Relaxed surfaces of Sc4SeS3 (Cmmm)

Miller indices refer to the conventional cell with roughly a = 7.5 Å, b = 10.6 Å, c = 3.7 Å. A slab's termination, or an adsorbate's site, needn't be the most stable one. Unless it was free, the lattice is the bulk crystal's, which may come from another functional.

A (201) slab with H added as an adsorbate (1 H, 9 S, 12 Sc and 3 Se atoms), relaxed in RPBE with the first 15 atoms held:
25
Lattice="7.5522 0 0 0.0033 7.5522 0 0 0 20.487" pbc="T T F"
Se 6.6 6.597 5.982
S 2.813 2.811 6.17
S 6.595 2.816 6.212
S 2.819 6.594 6.212
Sc 4.654 4.652 6.451
Sc 0.975 0.975 6.553
Sc 4.658 0.976 6.551
Sc 0.978 4.658 6.551
S 0.94 0.94 8.993
S 4.716 0.94 8.993
Sc 2.766 2.765 8.967
Sc 6.674 2.759 8.993
S 0.942 4.716 8.993
Se 4.718 4.716 8.993
Sc 2.762 6.672 8.993
Sc 6.689 6.686 8.975
Sc 0.908 0.908 11.423
Sc 4.782 0.911 11.443
Sc 0.913 4.782 11.443
S 6.633 2.827 11.716
S 2.83 6.631 11.716
S 6.639 6.636 11.722
Sc 4.782 4.78 11.842
Se 2.816 2.815 11.912
H 4.835 4.833 13.675

A (201) slab with H added as an adsorbate (1 H, 9 S, 12 Sc and 3 Se atoms), relaxed in RPBE with the first 15 atoms held:
25
Lattice="7.5522 0 0 0.0033 7.5522 0 0 0 20.487" pbc="T T F"
Se 6.6 6.597 5.982
S 2.813 2.811 6.17
S 6.595 2.816 6.212
S 2.819 6.594 6.212
Sc 4.654 4.652 6.451
Sc 0.975 0.975 6.553
Sc 4.658 0.976 6.551
Sc 0.978 4.658 6.551
S 0.94 0.94 8.993
S 4.716 0.94 8.993
Sc 2.766 2.765 8.967
Sc 6.674 2.759 8.993
S 0.942 4.716 8.993
Se 4.718 4.716 8.993
Sc 2.762 6.672 8.993
Sc 6.708 6.677 8.904
Sc 0.899 1.009 11.418
Sc 0.896 4.662 11.42
S 6.782 6.616 11.541
Sc 4.742 0.652 11.603
S 2.637 6.615 11.606
Sc 4.734 5.098 11.744
S 6.549 2.837 11.771
Se 2.895 2.841 11.978
H 4.744 6.637 13.081

A (201) slab with OH added as an adsorbate (1 H, 1 O, 9 S, 12 Sc and 3 Se atoms), relaxed in RPBE with the first 15 atoms held:
26
Lattice="7.5522 0 0 0.0033 7.5522 0 0 0 20.487" pbc="T T F"
Se 6.6 6.597 5.982
S 2.813 2.811 6.17
S 6.595 2.816 6.212
S 2.819 6.594 6.212
Sc 4.654 4.652 6.451
Sc 0.975 0.975 6.553
Sc 4.658 0.976 6.551
Sc 0.978 4.658 6.551
S 0.94 0.94 8.993
S 4.716 0.94 8.993
Sc 2.766 2.765 8.967
Sc 6.674 2.759 8.993
S 0.942 4.716 8.993
Se 4.718 4.716 8.993
Sc 2.762 6.672 8.993
Sc 6.696 6.693 8.956
Sc 0.9 0.9 11.417
Sc 4.776 0.902 11.431
Sc 0.904 4.775 11.43
S 6.618 2.828 11.709
S 2.831 6.617 11.709
S 6.628 6.625 11.703
Se 2.812 2.81 11.91
Sc 4.784 4.781 12.113
O 4.829 4.827 13.994
H 4.458 4.47 14.809

A (201) slab (9 S, 12 Sc and 3 Se atoms), relaxed in RPBE with the first 15 atoms held:
24
Lattice="7.5522 0 0 0.0033 7.5522 0 0 0 20.487" pbc="T T F"
Se 6.6 6.597 5.982
S 2.813 2.811 6.17
S 6.595 2.816 6.212
S 2.819 6.594 6.212
Sc 4.654 4.652 6.451
Sc 0.975 0.975 6.553
Sc 4.658 0.976 6.551
Sc 0.978 4.658 6.551
S 0.94 0.94 8.993
S 4.716 0.94 8.993
Sc 2.766 2.765 8.967
Sc 6.674 2.759 8.993
S 0.942 4.716 8.993
Se 4.718 4.716 8.993
Sc 2.762 6.672 8.993
Sc 6.678 6.675 9.017
Sc 0.905 0.905 11.431
Sc 4.777 0.904 11.434
Sc 0.906 4.776 11.434
Sc 4.782 4.779 11.533
S 6.617 2.839 11.774
S 2.842 6.616 11.774
S 6.622 6.619 11.816
Se 2.837 2.835 11.998
